Relaxed surfaces of Sr10Ni5O19 (Immm)

Miller indices refer to the conventional cell with roughly a = 19.1 Å, b = 3.7 Å, c = 12.4 Å. A slab's termination, or an adsorbate's site, needn't be the most stable one. Unless it was free, the lattice is the bulk crystal's, which may come from another functional.

A (001) slab (10 Ni, 38 O and 20 Sr atoms, net moment 4.8 μB), relaxed in r2SCAN:
68
Lattice="3.7475 0 0 0 19.0618 0 0 0 25.4631" pbc="T T F"
O 0 3.835 7.688
O 0 15.227 7.688
O 0 0 7.807
Sr 1.874 2.074 7.847
O 0 7.658 7.759
O 0 11.404 7.759
Sr 1.874 16.988 7.847
Sr 1.874 5.766 7.913
Sr 1.874 13.296 7.913
Sr 1.874 9.531 7.951
Ni 0 0 9.599
O 0 1.857 9.581
Ni 0 3.841 9.626
O 1.874 3.77 9.6
O 0 5.695 9.609
O 0 13.367 9.609
Ni 0 15.221 9.626
O 1.874 15.292 9.6
O 0 17.205 9.581
Ni 0 7.642 9.665
O 1.874 7.613 9.662
O 0 9.531 9.711
Ni 0 11.42 9.665
O 1.874 11.448 9.662
O 0 0 11.406
Sr 1.874 2.016 11.406
Sr 1.874 5.72 11.388
Sr 1.874 9.531 11.432
Sr 1.874 13.341 11.388
Sr 1.874 17.046 11.406
O 0 3.817 11.554
O 0 7.616 11.612
O 0 11.446 11.612
O 0 15.245 11.554
O 1.874 1.915 13.851
O 1.874 5.714 13.909
O 1.874 13.348 13.909
O 1.874 17.147 13.851
Sr 0 0 14.031
Sr 0 3.81 14.075
Sr 0 7.515 14.057
O 1.874 9.531 14.057
Sr 0 11.547 14.057
Sr 0 15.251 14.075
O 1.874 0 15.752
O 0 1.918 15.801
Ni 1.874 1.889 15.798
Ni 1.874 5.69 15.837
Ni 1.874 13.372 15.837
O 0 17.144 15.801
Ni 1.874 17.173 15.798
O 1.874 3.836 15.854
O 0 5.761 15.864
O 1.874 7.674 15.882
Ni 1.874 9.531 15.865
O 1.874 11.388 15.882
O 0 13.3 15.864
O 1.874 15.226 15.854
Sr 0 0 17.512
Sr 0 3.765 17.551
Sr 0 7.457 17.616
Sr 0 11.605 17.616
Sr 0 15.296 17.551
O 1.874 1.873 17.704
O 1.874 9.531 17.656
O 1.874 17.189 17.704
O 1.874 5.696 17.775
O 1.874 13.366 17.775
